Relaxed structures: P63/mmc Cd(0001) on F-43m AlSb(111)B

9 cells of Cd(0001) on 4 of AlSb(111)B, with [2-1-10] along [10-1]; the film is strained by −2.5% and −2.5% in the plane and +5.5% along its normal. The learned potential PET-MAD placed the film on the substrate, for up to three pairs of terminations. DFT then relaxed up to 6 Å on each side of the interface, with the rest of the substrate held and the rest of the film rigid, and the same atoms of each slab alone.

The interface (Al28Cd45Sb28), relaxed in r2SCAN+rVV10:
101
Lattice="8.7189 0 0 4.3594 7.5508 0 0 0 50.4" pbc="T T F"
Sb 4.366 0.295 6.776
Al 8.725 2.696 6.818
Sb 2.45 3.615 6.774
Sb 6.287 3.62 6.776
Al 6.704 6.192 6.816
Al 10.739 6.187 6.822
Sb 4.363 7.543 6.909
Al 4.37 0.004 9.462
Al 2.187 3.78 9.46
Al 6.548 3.781 9.461
Al 0.009 0.005 9.617
Sb 2.207 1.273 10.426
Sb 6.532 1.274 10.425
Sb 4.367 5.019 10.425
Sb 8.728 5.04 10.402
Al 2.18 1.258 13.08
Al 6.539 1.258 13.08
Al 4.359 5.034 13.08
Al 8.719 5.034 13.08
Sb 4.359 2.517 13.97
Sb 8.719 2.517 13.97
Sb 6.539 6.292 13.97
Sb 10.899 6.292 13.97
Al 4.359 2.517 16.639
Al 8.719 2.517 16.639
Al 6.539 6.292 16.639
Al 10.899 6.292 16.639
Sb 0 0 17.529
Sb 4.359 0 17.529
Sb 2.18 3.775 17.529
Sb 6.539 3.775 17.529
Al 0 0 20.199
Al 4.359 0 20.199
Al 2.18 3.775 20.199
Al 6.539 3.775 20.199
Sb 2.18 1.258 21.088
Sb 6.539 1.258 21.088
Sb 4.359 5.034 21.088
Sb 8.719 5.034 21.088
Al 2.18 1.258 23.758
Al 6.539 1.258 23.758
Al 4.359 5.034 23.758
Al 8.719 5.034 23.758
Sb 4.365 2.522 24.616
Sb 6.54 6.289 24.635
Sb 10.902 6.294 24.631
Sb 8.716 2.518 24.708
Al 4.348 2.538 27.273
Al 6.501 6.296 27.303
Al 10.942 6.287 27.296
Al 8.714 2.509 27.419
Sb 4.365 0.001 28.08
Sb 2.198 3.788 28.21
Sb 6.504 3.79 28.264
Sb 4.363 7.534 28.276
Cd 4.361 0.328 30.792
Cd 2.913 4.069 30.903
Al 6.1 4.06 30.931
Cd 4.485 6.696 31.002
Cd 7.288 1.53 31.801
Cd 1.718 1.507 32.004
Cd 8.824 4.059 31.97
Cd 6.952 6.251 32.346
Cd 10.63 6.351 32.28
Cd 4.537 2.485 32.557
Cd 8.822 7.481 34.349
Cd 4.484 4.915 34.409
Cd 8.835 2.385 34.527
Cd 10.293 4.907 34.923
Cd 5.912 7.423 34.919
Cd 11.757 7.425 34.935
Cd 2.987 2.411 35.027
Cd 7.392 4.903 34.972
Cd 5.976 2.394 35.056
Cd 1.572 1.557 37.612
Cd 4.478 1.557 37.612
Cd 7.384 1.557 37.612
Cd 3.025 4.074 37.612
Cd 5.931 4.074 37.612
Cd 8.837 4.074 37.612
Cd 4.478 6.591 37.612
Cd 7.384 6.591 37.612
Cd 10.291 6.591 37.612
Cd 3.026 2.39 40.535
Cd 5.932 2.39 40.535
Cd 8.838 2.39 40.535
Cd 4.479 4.907 40.535
Cd 7.385 4.907 40.535
Cd 10.292 4.907 40.535
Cd 5.932 7.424 40.535
Cd 8.838 7.424 40.535
Cd 11.745 7.424 40.535
Cd 1.573 1.556 43.46
Cd 4.479 1.556 43.46
Cd 7.386 1.556 43.46
Cd 3.026 4.072 43.46
Cd 5.932 4.072 43.46
Cd 8.839 4.072 43.46
Cd 4.479 6.589 43.46
Cd 7.386 6.589 43.46
Cd 10.292 6.589 43.46

The strained slab of P63/mmc Cd(0001) alone (Cd45), relaxed in r2SCAN+rVV10:
45
Lattice="8.7189 0 0 4.3594 7.5508 0 0 0 25.6" pbc="T T F"
Cd 1.576 1.584 7.169
Cd 4.482 1.584 7.165
Cd 7.388 1.584 7.172
Cd 3.029 4.101 7.175
Cd 5.936 4.101 7.174
Cd 8.842 4.101 7.162
Cd 4.483 6.618 7.165
Cd 7.388 6.618 7.166
Cd 10.295 6.617 7.168
Cd 3.019 2.415 9.984
Cd 5.925 2.415 9.984
Cd 8.831 2.415 9.979
Cd 4.472 4.933 9.982
Cd 7.379 4.932 9.985
Cd 10.284 4.932 9.985
Cd 5.925 7.449 9.987
Cd 8.831 7.449 9.975
Cd 11.738 7.449 9.982
Cd 1.57 1.577 12.8
Cd 4.476 1.577 12.8
Cd 7.383 1.577 12.8
Cd 3.023 4.094 12.8
Cd 5.929 4.094 12.8
Cd 8.836 4.094 12.8
Cd 4.476 6.611 12.8
Cd 7.383 6.611 12.8
Cd 10.289 6.611 12.8
Cd 3.024 2.41 15.723
Cd 5.931 2.41 15.723
Cd 8.837 2.41 15.723
Cd 4.477 4.927 15.723
Cd 7.384 4.927 15.723
Cd 10.29 4.927 15.723
Cd 5.931 7.444 15.723
Cd 8.837 7.444 15.723
Cd 11.743 7.444 15.723
Cd 1.571 1.575 18.647
Cd 4.478 1.575 18.647
Cd 7.384 1.575 18.647
Cd 3.024 4.092 18.647
Cd 5.931 4.092 18.647
Cd 8.837 4.092 18.647
Cd 4.478 6.609 18.647
Cd 7.384 6.609 18.647
Cd 10.29 6.609 18.647

The interface (Al28Cd45Sb28), relaxed in r2SCAN+rVV10:
101
Lattice="8.7189 0 0 4.3594 7.5508 0 0 0 51.84" pbc="T T F"
Sb 10.893 6.286 6.726
Al 10.906 4.044 8.421
Al 8.959 7.416 8.422
Al 12.836 7.406 8.411
Sb 2.177 1.254 8.946
Al 6.551 3.777 9.353
Sb 6.549 1.226 9.642
Sb 4.338 5.048 9.644
Sb 8.759 5.053 9.646
Al 2.179 1.258 11.911
Al 6.539 1.267 12.279
Al 4.367 5.029 12.28
Al 8.71 5.029 12.282
Sb 4.359 2.517 13.061
Sb 8.719 2.517 13.061
Sb 6.539 6.292 13.061
Sb 10.899 6.292 13.061
Al 4.359 2.517 15.73
Al 8.719 2.517 15.73
Al 6.539 6.292 15.73
Al 10.899 6.292 15.73
Sb 0 0 16.62
Sb 4.359 0 16.62
Sb 2.18 3.775 16.62
Sb 6.539 3.775 16.62
Al 0 0 19.29
Al 4.359 0 19.29
Al 2.18 3.775 19.29
Al 6.539 3.775 19.29
Sb 2.18 1.258 20.18
Sb 6.539 1.258 20.18
Sb 4.359 5.034 20.18
Sb 8.719 5.034 20.18
Al 2.18 1.258 22.849
Al 6.539 1.258 22.849
Al 4.359 5.034 22.849
Al 8.719 5.034 22.849
Sb 4.359 2.517 23.739
Sb 8.719 2.517 23.739
Sb 6.539 6.292 23.739
Sb 10.899 6.292 23.739
Al 4.316 2.503 26.387
Al 8.711 2.491 26.393
Al 6.506 6.312 26.393
Al 10.889 6.293 26.477
Sb 6.514 3.771 27.17
Sb 4.302 0.011 27.332
Sb 10.868 3.733 27.34
Sb 0.007 0.013 27.383
Al 6.522 3.785 29.8
Al 4.206 0.13 30.022
Al 2.181 3.595 30.037
Al 0.151 0.112 30.106
Sb 6.511 1.281 30.677
Sb 4.339 5.03 30.662
Sb 8.684 5.05 30.678
Cd 2.123 1.247 31.697
Cd 5.023 6.429 33.246
Cd 4.877 1.276 33.263
Cd 7.969 1.291 33.315
Cd 3.461 3.732 33.254
Cd 9.386 3.715 33.309
Cd 7.843 6.409 33.309
Cd 6.431 3.804 33.6
Cd 10.802 6.325 33.772
Cd 4.824 2.973 36.013
Cd 6.312 5.533 36.143
Cd 0.499 0.481 36.279
Cd 1.949 2.991 36.339
Cd 9.205 5.508 36.321
Cd 6.301 0.5 36.368
Cd 7.764 2.994 36.357
Cd 3.397 0.481 36.461
Cd 3.435 5.484 36.49
Cd 1.939 1.304 39.177
Cd 4.846 1.304 39.177
Cd 7.752 1.304 39.177
Cd 3.393 3.821 39.177
Cd 6.299 3.821 39.177
Cd 9.205 3.821 39.177
Cd 4.846 6.338 39.177
Cd 7.752 6.338 39.177
Cd 10.658 6.338 39.177
Cd 0.487 0.471 42.1
Cd 3.393 0.471 42.1
Cd 6.3 0.471 42.1
Cd 1.94 2.988 42.1
Cd 4.847 2.988 42.1
Cd 7.753 2.988 42.1
Cd 3.393 5.505 42.1
Cd 6.3 5.505 42.1
Cd 9.206 5.505 42.1
Cd 1.941 1.306 45.025
Cd 4.847 1.306 45.025
Cd 7.753 1.306 45.025
Cd 3.394 3.823 45.025
Cd 6.3 3.823 45.025
Cd 9.206 3.823 45.025
Cd 4.847 6.34 45.025
Cd 7.753 6.34 45.025
Cd 10.659 6.34 45.025
